Relaxed surfaces of ZnV2O6 (Pbcn)

Miller indices refer to the conventional cell with roughly a = 13.5 Å, b = 5.6 Å, c = 4.8 Å. A slab's termination, or an adsorbate's site, needn't be the most stable one. Unless it was free, the lattice is the bulk crystal's, which may come from another functional.

A (010) slab with OH added as an adsorbate (1 H, 97 O, 32 V and 16 Zn atoms, net moment 1 μB), relaxed in r2SCAN with the first 48 atoms held:
146
Lattice="9.5559 0 0 0 13.5147 0 0 0 24.6175" pbc="T T F"
O 0.732 4.765 5.262
O 5.507 4.768 5.264
O 1.659 8.732 5.273
O 6.431 8.737 5.265
O 4.502 1.116 6.111
O 9.281 1.119 6.113
O 2.952 3.324 6.123
O 7.73 3.325 6.124
O 4.212 10.181 6.127
O 8.993 10.182 6.127
O 2.661 12.385 6.118
O 7.441 12.386 6.114
V 1.531 4.327 6.551
V 6.308 4.326 6.552
V 0.857 9.177 6.558
V 5.634 9.179 6.554
Zn 1.192 13.51 6.777
Zn 5.973 13.51 6.776
V 3.755 2.135 7.158
V 8.534 2.138 7.16
V 3.409 11.367 7.164
V 8.186 11.366 7.162
O 2.054 5.747 7.413
O 6.83 5.743 7.416
Zn 3.582 6.754 7.437
O 0.33 7.761 7.423
O 5.111 7.761 7.421
Zn 8.36 6.748 7.45
O 0.477 3.305 7.556
O 5.255 3.301 7.554
O 1.908 10.203 7.559
O 6.688 10.202 7.555
O 2.266 1.324 7.701
O 7.044 1.324 7.702
O 0.121 12.183 7.707
O 4.899 12.183 7.704
O 4.603 1.299 8.8
O 9.381 1.304 8.802
O 2.559 12.209 8.805
O 7.336 12.207 8.802
O 2.852 3.361 9.011
O 7.632 3.362 9.009
O 4.373 5.58 8.974
O 9.154 5.579 8.985
O 2.788 7.93 8.977
O 7.566 7.929 8.979
O 4.306 10.153 9.011
O 9.083 10.152 9.013
Zn 1.192 6.758 9.21
Zn 5.966 6.759 9.211
V 1.26 2.214 9.299
V 6.037 2.209 9.297
V 1.123 11.303 9.3
V 5.902 11.3 9.302
Zn 3.584 -0.001 9.973
V 3.6 4.548 10.048
V 3.558 8.967 10.048
Zn 8.356 13.513 9.969
V 8.374 4.544 10.053
V 8.338 8.965 10.051
O 0.493 3.407 10.334
O 5.269 3.4 10.323
O 1.891 10.109 10.329
O 6.669 10.106 10.33
O 1.962 1.134 10.358
O 6.742 1.133 10.359
O 0.42 12.382 10.361
O 5.202 12.378 10.362
O 2.163 5.44 10.469
O 6.938 5.437 10.472
O 0.219 8.075 10.472
O 4.994 8.073 10.475
O 4.56 5.427 11.618
O 9.314 5.437 11.647
O 2.607 8.084 11.63
O 7.383 8.072 11.638
O 4.353 1.134 11.753
O 9.129 1.139 11.763
O 2.886 3.413 11.796
O 7.658 3.409 11.791
O 4.281 10.104 11.788
O 9.061 10.103 11.786
O 2.817 12.379 11.758
O 7.589 12.382 11.761
Zn 1.198 0.005 12.133
V 1.197 4.545 12.06
V 6.001 4.543 12.063
V 1.158 8.975 12.068
V 5.949 8.959 12.07
Zn 5.969 0.002 12.155
V 3.663 2.217 12.818
V 8.424 2.206 12.828
Zn 3.554 6.772 12.791
V 3.515 11.299 12.818
V 8.295 11.308 12.82
Zn 8.357 6.756 12.911
O 0.466 3.364 13.112
O 5.261 3.35 13.088
O 1.947 5.605 13.119
O 0.416 7.924 13.138
O 5.169 7.925 13.145
O 1.92 10.15 13.103
O 6.695 10.153 13.098
O 6.749 5.58 13.157
O 2.219 1.31 13.309
O 7 1.3 13.327
O 0.176 12.217 13.306
O 4.951 12.2 13.321
O 4.664 1.321 14.4
O 9.435 1.325 14.418
O 4.262 5.68 14.413
O 2.514 12.186 14.412
O 7.294 12.174 14.413
O 9.094 10.215 14.549
O 2.926 3.301 14.58
O 7.631 3.306 14.596
O 7.515 7.792 14.577
O 4.293 10.189 14.576
O 9.207 5.746 14.744
Zn 1.192 6.735 14.698
Zn 5.949 6.729 14.663
O 2.689 7.791 14.744
V 1.386 2.126 14.94
V 6.131 2.157 14.989
V 5.807 11.344 14.957
V 1.02 11.383 14.957
Zn 8.342 0.009 15.339
Zn 3.609 13.502 15.333
V 8.041 9.149 15.507
V 8.717 4.309 15.596
V 3.895 4.391 15.6
V 3.232 9.187 15.591
O 2.133 1.111 15.991
O 6.875 1.119 16.022
O 0.602 3.316 15.976
O 5.275 3.291 16.02
O 6.615 10.147 15.972
O 1.827 10.207 16.011
O 0.269 12.405 15.995
O 5.065 12.364 16.008
O 5.264 6.065 16.353
O 2.907 4.84 16.753
H 4.702 6.75 16.774
O 8.847 8.638 16.769
O 7.984 4.699 16.935
O 4.023 8.692 16.884

A (010) slab with O added as an adsorbate (97 O, 32 V and 16 Zn atoms), relaxed in r2SCAN with the first 48 atoms held:
145
Lattice="9.5559 0 0 0 13.5147 0 0 0 24.6175" pbc="T T F"
O 0.732 4.765 5.262
O 5.507 4.768 5.264
O 1.659 8.732 5.273
O 6.431 8.737 5.265
O 4.502 1.116 6.111
O 9.281 1.119 6.113
O 2.952 3.324 6.123
O 7.73 3.325 6.124
O 4.212 10.181 6.127
O 8.993 10.182 6.127
O 2.661 12.385 6.118
O 7.441 12.386 6.114
V 1.531 4.327 6.551
V 6.308 4.326 6.552
V 0.857 9.177 6.558
V 5.634 9.179 6.554
Zn 1.192 13.51 6.777
Zn 5.973 13.51 6.776
V 3.755 2.135 7.158
V 8.534 2.138 7.16
V 3.409 11.367 7.164
V 8.186 11.366 7.162
O 2.054 5.747 7.413
O 6.83 5.743 7.416
Zn 3.582 6.754 7.437
O 0.33 7.761 7.423
O 5.111 7.761 7.421
Zn 8.36 6.748 7.45
O 0.477 3.305 7.556
O 5.255 3.301 7.554
O 1.908 10.203 7.559
O 6.688 10.202 7.555
O 2.266 1.324 7.701
O 7.044 1.324 7.702
O 0.121 12.183 7.707
O 4.899 12.183 7.704
O 4.603 1.299 8.8
O 9.381 1.304 8.802
O 2.559 12.209 8.805
O 7.336 12.207 8.802
O 2.852 3.361 9.011
O 7.632 3.362 9.009
O 4.373 5.58 8.974
O 9.154 5.579 8.985
O 2.788 7.93 8.977
O 7.566 7.929 8.979
O 4.306 10.153 9.011
O 9.083 10.152 9.013
Zn 1.19 6.754 9.213
Zn 5.963 6.758 9.209
V 1.259 2.213 9.301
V 6.036 2.222 9.297
V 1.125 11.306 9.298
V 5.901 11.303 9.3
Zn 3.578 0.012 9.971
Zn 8.36 0.013 9.971
V 3.592 4.549 10.048
V 8.333 8.974 10.048
V 8.375 4.55 10.057
V 3.558 8.967 10.05
O 0.487 3.39 10.313
O 5.267 3.415 10.334
O 1.893 10.103 10.334
O 6.673 10.105 10.331
O 1.96 1.129 10.365
O 6.734 1.137 10.356
O 0.417 12.376 10.356
O 5.195 12.379 10.358
O 2.159 5.441 10.459
O 6.932 5.446 10.466
O 0.22 8.082 10.482
O 5 8.086 10.482
O 9.34 5.418 11.592
O 9.121 1.132 11.749
O 4.536 5.465 11.659
O 2.609 8.081 11.666
O 7.392 8.07 11.659
O 4.343 1.143 11.76
O 2.878 3.418 11.775
O 7.663 3.416 11.774
O 4.274 10.116 11.796
O 9.047 10.125 11.769
O 2.803 12.385 11.758
O 7.571 12.386 11.762
Zn 5.967 0.029 12.132
V 1.246 4.552 12.073
V 5.959 4.582 12.055
V 1.174 8.968 12.053
V 5.952 8.955 12.074
Zn 1.187 0.024 12.152
V 3.643 2.222 12.822
V 8.429 2.232 12.799
Zn 8.418 6.693 12.788
V 3.486 11.293 12.812
V 8.282 11.299 12.803
O 0.465 3.354 13.106
O 5.238 3.383 13.095
O 1.965 5.582 13.118
O 6.761 5.622 13.123
Zn 3.515 6.798 13.07
O 0.364 7.977 13.137
O 1.913 10.176 13.107
O 6.701 10.155 13.109
O 5.188 7.94 13.164
O 2.212 1.324 13.321
O 6.989 1.313 13.308
O 0.154 12.217 13.314
O 4.941 12.228 13.315
O 4.645 1.35 14.406
O 9.424 1.357 14.414
O 2.492 12.232 14.413
O 7.26 12.217 14.431
O 7.632 3.33 14.518
O 9.229 5.765 14.514
O 2.86 3.342 14.554
O 4.288 10.234 14.566
O 9.035 10.216 14.568
O 4.44 5.796 14.733
Zn 6.024 6.731 14.674
O 2.656 7.8 14.694
O 7.516 7.813 14.846
V 6.147 2.166 14.933
V 5.745 11.463 14.912
V 1.328 2.221 14.959
Zn 0.859 7.194 15.005
V 1.015 11.406 14.953
Zn 8.357 0.039 15.34
Zn 3.521 0.078 15.34
V 8.67 4.43 15.452
V 3.914 4.355 15.57
V 3.234 9.193 15.559
V 7.963 9.268 15.6
O 2.077 1.201 16.015
O 6.889 1.156 15.996
O 0.518 3.413 15.965
O 5.347 3.355 15.964
O 1.83 10.239 15.986
O 6.596 10.222 16.009
O 0.249 12.413 16.001
O 5.017 12.454 15.984
O 7.818 4.99 16.665
O 0.363 7.853 16.771
O 4.053 8.733 16.828
O 3.152 4.747 16.892
O 8.947 8.814 16.947

A (010) slab with O added as an adsorbate (97 O, 32 V and 16 Zn atoms), relaxed in r2SCAN with the first 48 atoms held:
145
Lattice="9.5559 0 0 0 13.5147 0 0 0 24.6175" pbc="T T F"
O 0.732 4.765 5.262
O 5.507 4.768 5.264
O 1.659 8.732 5.273
O 6.431 8.737 5.265
O 4.502 1.116 6.111
O 9.281 1.119 6.113
O 2.952 3.324 6.123
O 7.73 3.325 6.124
O 4.212 10.181 6.127
O 8.993 10.182 6.127
O 2.661 12.385 6.118
O 7.441 12.386 6.114
V 1.531 4.327 6.551
V 6.308 4.326 6.552
V 0.857 9.177 6.558
V 5.634 9.179 6.554
Zn 1.192 13.51 6.777
Zn 5.973 13.51 6.776
V 3.755 2.135 7.158
V 8.534 2.138 7.16
V 3.409 11.367 7.164
V 8.186 11.366 7.162
O 2.054 5.747 7.413
O 6.83 5.743 7.416
Zn 3.582 6.754 7.437
O 0.33 7.761 7.423
O 5.111 7.761 7.421
Zn 8.36 6.748 7.45
O 0.477 3.305 7.556
O 5.255 3.301 7.554
O 1.908 10.203 7.559
O 6.688 10.202 7.555
O 2.266 1.324 7.701
O 7.044 1.324 7.702
O 0.121 12.183 7.707
O 4.899 12.183 7.704
O 4.603 1.299 8.8
O 9.381 1.304 8.802
O 2.559 12.209 8.805
O 7.336 12.207 8.802
O 2.852 3.361 9.011
O 7.632 3.362 9.009
O 4.373 5.58 8.974
O 9.154 5.579 8.985
O 2.788 7.93 8.977
O 7.566 7.929 8.979
O 4.306 10.153 9.011
O 9.083 10.152 9.013
Zn 1.194 6.757 9.203
Zn 5.97 6.754 9.212
V 1.261 2.21 9.298
V 6.034 2.21 9.296
V 1.122 11.296 9.3
V 5.903 11.301 9.302
V 3.568 8.963 10.05
Zn 3.582 13.507 9.971
Zn 8.354 13.506 9.972
V 3.6 4.546 10.051
V 8.377 4.54 10.052
V 8.334 8.963 10.053
O 0.493 3.407 10.331
O 5.271 3.407 10.33
O 1.89 10.095 10.336
O 6.674 10.116 10.316
O 1.96 1.13 10.357
O 6.74 1.137 10.356
O 0.423 12.376 10.359
O 5.198 12.38 10.365
O 2.159 5.433 10.467
O 6.941 5.435 10.478
O 0.224 8.072 10.467
O 5.001 8.072 10.467
O 9.332 5.437 11.648
O 7.38 8.092 11.608
O 4.345 1.126 11.748
O 4.551 5.437 11.654
O 2.621 8.053 11.663
O 9.126 1.13 11.754
O 2.887 3.4 11.778
O 7.663 3.403 11.786
O 4.28 10.094 11.78
O 9.049 10.108 11.777
O 2.807 12.371 11.759
O 7.587 12.384 11.752
V 1.199 8.94 12.045
V 1.215 4.55 12.051
V 5.984 4.542 12.064
V 5.92 8.959 12.082
Zn 1.187 13.499 12.142
Zn 5.968 13.504 12.145
V 3.648 2.203 12.809
V 8.433 2.213 12.812
Zn 8.298 6.808 12.807
V 3.507 11.291 12.818
V 8.281 11.285 12.802
Zn 3.672 6.705 13.043
O 0.476 3.345 13.082
O 5.239 3.35 13.106
O 2.01 5.57 13.13
O 6.771 5.559 13.142
O 0.382 7.911 13.117
O 5.21 7.928 13.145
O 1.915 10.138 13.094
O 6.695 10.156 13.11
O 2.201 1.305 13.316
O 6.992 1.31 13.315
O 0.161 12.209 13.317
O 4.94 12.198 13.31
O 4.641 1.304 14.39
O 9.413 1.337 14.421
O 2.502 12.179 14.408
O 7.274 12.178 14.415
O 4.281 10.193 14.548
O 9.067 10.199 14.54
O 2.839 3.322 14.556
O 7.652 3.3 14.617
O 9.229 5.645 14.608
Zn 1.167 6.769 14.585
O 7.519 7.73 14.639
O 2.733 7.718 14.716
O 4.518 5.721 14.756
V 6.135 2.116 14.95
V 1.349 2.151 14.93
V 1.007 11.364 14.941
Zn 6.258 6.384 15.002
V 5.794 11.347 14.95
Zn 3.578 13.5 15.333
Zn 8.355 13.49 15.332
V 8.015 9.148 15.514
V 3.9 4.311 15.58
V 8.659 4.412 15.602
V 3.24 9.164 15.558
O 2.091 1.141 15.981
O 6.88 1.097 15.996
O 5.275 3.244 16.001
O 0.477 3.362 15.96
O 6.591 10.145 15.967
O 1.81 10.162 15.963
O 0.272 12.382 16.002
O 5.037 12.365 15.997
O 7.074 5.1 16.411
O 8.814 8.692 16.8
O 3.098 4.752 16.868
O 4.025 8.767 16.866
O 8.307 5.271 17.133

A (010) slab with O added as an adsorbate (97 O, 32 V and 16 Zn atoms, net moment 2 μB), relaxed in r2SCAN with the first 48 atoms held:
145
Lattice="9.5559 0 0 0 13.5147 0 0 0 24.6175" pbc="T T F"
O 0.732 4.765 5.262
O 5.507 4.768 5.264
O 1.659 8.732 5.273
O 6.431 8.737 5.265
O 4.502 1.116 6.111
O 9.281 1.119 6.113
O 2.952 3.324 6.123
O 7.73 3.325 6.124
O 4.212 10.181 6.127
O 8.993 10.182 6.127
O 2.661 12.385 6.118
O 7.441 12.386 6.114
V 1.531 4.327 6.551
V 6.308 4.326 6.552
V 0.857 9.177 6.558
V 5.634 9.179 6.554
Zn 1.192 13.51 6.777
Zn 5.973 13.51 6.776
V 3.755 2.135 7.158
V 8.534 2.138 7.16
V 3.409 11.367 7.164
V 8.186 11.366 7.162
O 2.054 5.747 7.413
O 6.83 5.743 7.416
Zn 3.582 6.754 7.437
O 0.33 7.761 7.423
O 5.111 7.761 7.421
Zn 8.36 6.748 7.45
O 0.477 3.305 7.556
O 5.255 3.301 7.554
O 1.908 10.203 7.559
O 6.688 10.202 7.555
O 2.266 1.324 7.701
O 7.044 1.324 7.702
O 0.121 12.183 7.707
O 4.899 12.183 7.704
O 4.603 1.299 8.8
O 9.381 1.304 8.802
O 2.559 12.209 8.805
O 7.336 12.207 8.802
O 2.852 3.361 9.011
O 7.632 3.362 9.009
O 4.373 5.58 8.974
O 9.154 5.579 8.985
O 2.788 7.93 8.977
O 7.566 7.929 8.979
O 4.306 10.153 9.011
O 9.083 10.152 9.013
Zn 1.192 6.758 9.21
Zn 5.966 6.761 9.209
V 1.259 2.214 9.3
V 6.036 2.209 9.293
V 1.126 11.294 9.301
V 5.901 11.301 9.302
V 3.564 8.965 10.05
Zn 3.583 13.511 9.973
Zn 8.357 13.507 9.962
V 3.599 4.549 10.051
V 8.372 4.543 10.051
V 8.333 8.965 10.051
O 0.491 3.405 10.327
O 5.271 3.407 10.331
O 1.893 10.097 10.334
O 6.672 10.116 10.319
O 1.964 1.132 10.358
O 6.738 1.135 10.354
O 0.424 12.375 10.361
O 5.199 12.381 10.363
O 2.158 5.436 10.478
O 6.938 5.437 10.459
O 0.219 8.071 10.477
O 4.997 8.072 10.473
O 4.55 5.435 11.643
O 7.374 8.095 11.606
O 9.116 1.128 11.739
O 9.32 5.441 11.655
O 2.616 8.054 11.656
O 4.359 1.133 11.762
O 2.882 3.408 11.783
O 7.664 3.397 11.781
O 4.283 10.089 11.788
O 9.055 10.098 11.785
O 2.817 12.369 11.753
O 7.588 12.382 11.754
Zn 5.977 0.002 12.148
V 5.983 4.532 12.05
V 1.207 4.559 12.065
V 1.182 8.94 12.066
V 5.92 8.96 12.084
Zn 1.187 13.498 12.123
V 3.638 2.21 12.811
V 8.447 2.209 12.809
Zn 8.324 6.815 12.8
V 3.515 11.3 12.821
V 8.289 11.293 12.806
Zn 3.6 6.743 12.957
O 0.464 3.348 13.08
O 5.245 3.355 13.103
O 6.803 5.556 13.1
O 0.405 7.894 13.142
O 1.916 10.139 13.094
O 6.695 10.155 13.106
O 1.954 5.583 13.161
O 5.212 7.911 13.157
O 2.206 1.288 13.292
O 6.993 1.323 13.331
O 0.171 12.207 13.303
O 4.951 12.203 13.309
O 4.649 1.317 14.424
O 9.417 1.316 14.388
O 2.513 12.178 14.4
O 7.288 12.178 14.412
O 2.858 3.285 14.537
O 9.079 10.204 14.539
O 4.416 5.732 14.624
O 7.536 7.75 14.569
O 4.296 10.198 14.552
O 7.671 3.308 14.65
Zn 1.185 6.774 14.708
O 2.726 7.767 14.703
Zn 6.103 6.544 14.771
V 1.36 2.126 14.93
V 5.809 11.344 14.95
V 1.014 11.37 14.941
V 6.138 2.121 14.957
O 9.278 5.706 14.958
Zn 8.352 13.511 15.336
Zn 3.585 13.491 15.351
V 3.902 4.334 15.521
V 8.031 9.138 15.492
V 3.246 9.184 15.566
V 8.619 4.341 15.733
O 0.522 3.298 15.929
O 2.104 1.108 15.983
O 6.871 1.104 16.015
O 5.335 3.345 15.972
O 6.612 10.137 15.96
O 1.816 10.186 15.977
O 0.27 12.389 15.99
O 5.055 12.36 15.999
O 6.969 5.402 16.169
O 3.084 4.803 16.789
O 8.837 8.643 16.759
O 4.027 8.76 16.87
O 8.317 4.421 17.414

A (010) slab (96 O, 32 V and 16 Zn atoms), relaxed in r2SCAN with the first 48 atoms held:
144
Lattice="9.5559 0 0 0 13.5147 0 0 0 24.6175" pbc="T T F"
O 0.732 4.765 5.262
O 5.507 4.768 5.264
O 1.659 8.732 5.273
O 6.431 8.737 5.265
O 4.502 1.116 6.111
O 9.281 1.119 6.113
O 2.952 3.324 6.123
O 7.73 3.325 6.124
O 4.212 10.181 6.127
O 8.993 10.182 6.127
O 2.661 12.385 6.118
O 7.441 12.386 6.114
V 1.531 4.327 6.551
V 6.308 4.326 6.552
V 0.857 9.177 6.558
V 5.634 9.179 6.554
Zn 1.192 13.51 6.777
Zn 5.973 13.51 6.776
V 3.755 2.135 7.158
V 8.534 2.138 7.16
V 3.409 11.367 7.164
V 8.186 11.366 7.162
O 2.054 5.747 7.413
O 6.83 5.743 7.416
Zn 3.582 6.754 7.437
O 0.33 7.761 7.423
O 5.111 7.761 7.421
Zn 8.36 6.748 7.45
O 0.477 3.305 7.556
O 5.255 3.301 7.554
O 1.908 10.203 7.559
O 6.688 10.202 7.555
O 2.266 1.324 7.701
O 7.044 1.324 7.702
O 0.121 12.183 7.707
O 4.899 12.183 7.704
O 4.603 1.299 8.8
O 9.381 1.304 8.802
O 2.559 12.209 8.805
O 7.336 12.207 8.802
O 2.852 3.361 9.011
O 7.632 3.362 9.009
O 4.373 5.58 8.974
O 9.154 5.579 8.985
O 2.788 7.93 8.977
O 7.566 7.929 8.979
O 4.306 10.153 9.011
O 9.083 10.152 9.013
Zn 1.196 6.756 9.199
Zn 5.973 6.754 9.21
V 1.261 2.209 9.298
V 6.033 2.206 9.295
V 1.121 11.296 9.3
V 5.901 11.301 9.3
V 3.605 4.543 10.048
V 8.378 4.536 10.049
Zn 3.577 13.503 9.976
Zn 8.359 13.5 9.975
V 3.57 8.96 10.05
V 8.34 8.958 10.054
O 0.493 3.411 10.333
O 5.268 3.403 10.329
O 1.889 10.096 10.337
O 6.669 10.116 10.315
O 1.965 1.136 10.356
O 6.743 1.134 10.353
O 0.427 12.375 10.361
O 5.198 12.384 10.365
O 2.162 5.43 10.464
O 6.94 5.432 10.485
O 0.229 8.071 10.459
O 5.005 8.072 10.458
O 7.389 8.091 11.61
O 4.556 5.432 11.665
O 9.337 5.45 11.653
O 2.625 8.062 11.659
O 4.344 1.126 11.77
O 9.149 1.118 11.752
O 2.891 3.395 11.775
O 7.674 3.395 11.766
O 4.28 10.105 11.776
O 9.049 10.116 11.772
O 2.803 12.377 11.768
O 7.59 12.38 11.751
V 1.213 4.569 12.044
V 1.212 8.946 12.033
V 5.991 4.542 12.067
V 5.926 8.968 12.068
Zn 5.964 13.486 12.13
Zn 1.193 13.493 12.183
V 3.643 2.218 12.812
V 8.447 2.211 12.791
V 3.505 11.288 12.821
V 8.274 11.274 12.802
Zn 8.274 6.828 12.858
O 5.241 3.338 13.113
O 0.479 3.353 13.089
O 2.047 5.57 13.112
Zn 3.741 6.662 13.123
O 0.373 7.933 13.104
O 5.208 7.944 13.114
O 1.92 10.142 13.096
O 6.702 10.158 13.115
O 6.764 5.546 13.158
O 2.207 1.319 13.344
O 6.998 1.295 13.291
O 0.152 12.203 13.337
O 4.936 12.2 13.318
O 4.641 1.286 14.431
O 9.436 1.345 14.425
O 2.489 12.172 14.419
O 7.269 12.184 14.423
O 7.674 3.298 14.498
O 9.249 5.686 14.535
Zn 1.185 6.786 14.534
O 9.055 10.178 14.547
O 2.854 3.34 14.582
O 4.281 10.194 14.553
O 2.766 7.697 14.714
O 7.45 7.709 14.686
O 4.598 5.733 14.838
V 6.134 2.079 14.906
V 0.997 11.341 14.946
V 1.346 2.186 14.961
V 5.79 11.361 14.958
Zn 6.399 6.204 15.198
Zn 8.388 13.479 15.317
V 8.644 4.38 15.448
Zn 3.542 13.49 15.357
V 7.985 9.135 15.522
V 3.959 4.297 15.606
V 3.252 9.154 15.559
O 6.917 1.103 15.964
O 2.085 1.168 16.008
O 5.379 3.279 15.976
O 0.455 3.395 16.003
O 1.808 10.132 15.954
O 6.58 10.159 15.976
O 0.273 12.356 16.019
O 5.025 12.373 16.006
O 7.543 5.104 16.45
O 8.766 8.684 16.82
O 3.209 4.695 16.936
O 4.026 8.771 16.878

A (010) slab with O2H added as an adsorbate (1 H, 98 O, 32 V and 16 Zn atoms, net moment 1 μB), relaxed in r2SCAN with the first 48 atoms held:
147
Lattice="9.5559 0 0 0 13.5147 0 0 0 24.6175" pbc="T T F"
O 0.732 4.765 5.262
O 5.507 4.768 5.264
O 1.659 8.732 5.273
O 6.431 8.737 5.265
O 4.502 1.116 6.111
O 9.281 1.119 6.113
O 2.952 3.324 6.123
O 7.73 3.325 6.124
O 4.212 10.181 6.127
O 8.993 10.182 6.127
O 2.661 12.385 6.118
O 7.441 12.386 6.114
V 1.531 4.327 6.551
V 6.308 4.326 6.552
V 0.857 9.177 6.558
V 5.634 9.179 6.554
Zn 1.192 13.51 6.777
Zn 5.973 13.51 6.776
V 3.755 2.135 7.158
V 8.534 2.138 7.16
V 3.409 11.367 7.164
V 8.186 11.366 7.162
O 2.054 5.747 7.413
O 6.83 5.743 7.416
Zn 3.582 6.754 7.437
O 0.33 7.761 7.423
O 5.111 7.761 7.421
Zn 8.36 6.748 7.45
O 0.477 3.305 7.556
O 5.255 3.301 7.554
O 1.908 10.203 7.559
O 6.688 10.202 7.555
O 2.266 1.324 7.701
O 7.044 1.324 7.702
O 0.121 12.183 7.707
O 4.899 12.183 7.704
O 4.603 1.299 8.8
O 9.381 1.304 8.802
O 2.559 12.209 8.805
O 7.336 12.207 8.802
O 2.852 3.361 9.011
O 7.632 3.362 9.009
O 4.373 5.58 8.974
O 9.154 5.579 8.985
O 2.788 7.93 8.977
O 7.566 7.929 8.979
O 4.306 10.153 9.011
O 9.083 10.152 9.013
Zn 1.192 6.748 9.217
Zn 5.966 6.751 9.21
V 1.256 2.223 9.3
V 6.038 2.209 9.298
V 1.125 11.306 9.298
V 5.901 11.302 9.3
Zn 3.584 0.012 9.969
Zn 8.348 0.007 9.967
V 3.609 4.542 10.05
V 3.551 8.972 10.046
V 8.335 8.969 10.047
V 8.37 4.545 10.058
O 0.494 3.412 10.336
O 5.267 3.394 10.319
O 1.898 10.113 10.314
O 6.67 10.099 10.334
O 1.956 1.136 10.357
O 6.734 1.129 10.36
O 0.409 12.38 10.362
O 5.199 12.372 10.362
O 2.174 5.447 10.482
O 6.941 5.443 10.468
O 0.221 8.084 10.485
O 4.999 8.079 10.478
O 4.582 5.41 11.598
O 2.618 8.085 11.632
O 4.338 1.128 11.745
O 9.104 1.139 11.735
O 9.322 5.456 11.653
O 7.387 8.068 11.665
O 2.805 12.382 11.746
O 2.885 3.423 11.798
O 7.654 3.427 11.79
O 4.265 10.113 11.783
O 9.043 10.108 11.79
O 7.555 12.374 11.782
Zn 1.179 0.013 12.096
V 6.033 4.536 12.082
V 1.203 4.568 12.075
V 1.154 8.947 12.076
V 5.958 8.937 12.055
Zn 5.936 13.511 12.183
Zn 3.573 6.719 12.706
V 3.639 2.206 12.816
V 8.412 2.185 12.829
V 3.465 11.274 12.795
V 8.258 11.275 12.814
Zn 8.45 6.709 13.046
O 5.267 3.346 13.094
O 0.465 3.381 13.102
O 1.948 5.635 13.145
O 5.134 7.929 13.13
O 1.913 10.172 13.097
O 6.68 10.16 13.107
O 6.756 5.594 13.165
O 0.462 7.938 13.162
O 2.19 1.302 13.283
O 6.987 1.31 13.315
O 0.15 12.238 13.296
O 4.913 12.172 13.35
O 4.626 1.336 14.376
O 9.401 1.356 14.38
O 4.31 5.674 14.417
O 2.476 12.219 14.423
O 9.052 10.261 14.542
O 7.251 12.212 14.453
O 2.875 3.304 14.553
O 7.581 3.354 14.592
Zn 5.921 6.794 14.644
O 7.542 7.799 14.577
O 4.201 10.159 14.622
O 9.245 5.752 14.774
V 1.382 2.159 14.923
O 2.678 7.843 14.941
V 5.783 11.38 14.948
V 0.945 11.49 14.896
V 6.044 2.26 14.993
Zn 1.448 6.372 15.035
Zn 3.597 0.013 15.332
Zn 8.258 0.112 15.335
V 3.762 4.552 15.538
V 8.018 9.172 15.505
V 8.676 4.322 15.601
V 3.142 9.271 15.672
O 6.552 10.125 15.939
O 2.112 1.133 15.975
O 6.799 1.213 16.024
O 0.542 3.293 15.977
O 5.145 3.351 15.982
O 1.763 10.24 15.983
O 5.023 12.365 16.023
O 0.215 12.484 15.964
O 2.46 5.223 16.315
O 5.557 6.734 16.608
O 8.8 8.705 16.797
O 7.94 4.723 16.937
O 4.862 5.697 16.979
O 3.954 8.958 17.167
H 4.555 8.198 17.296
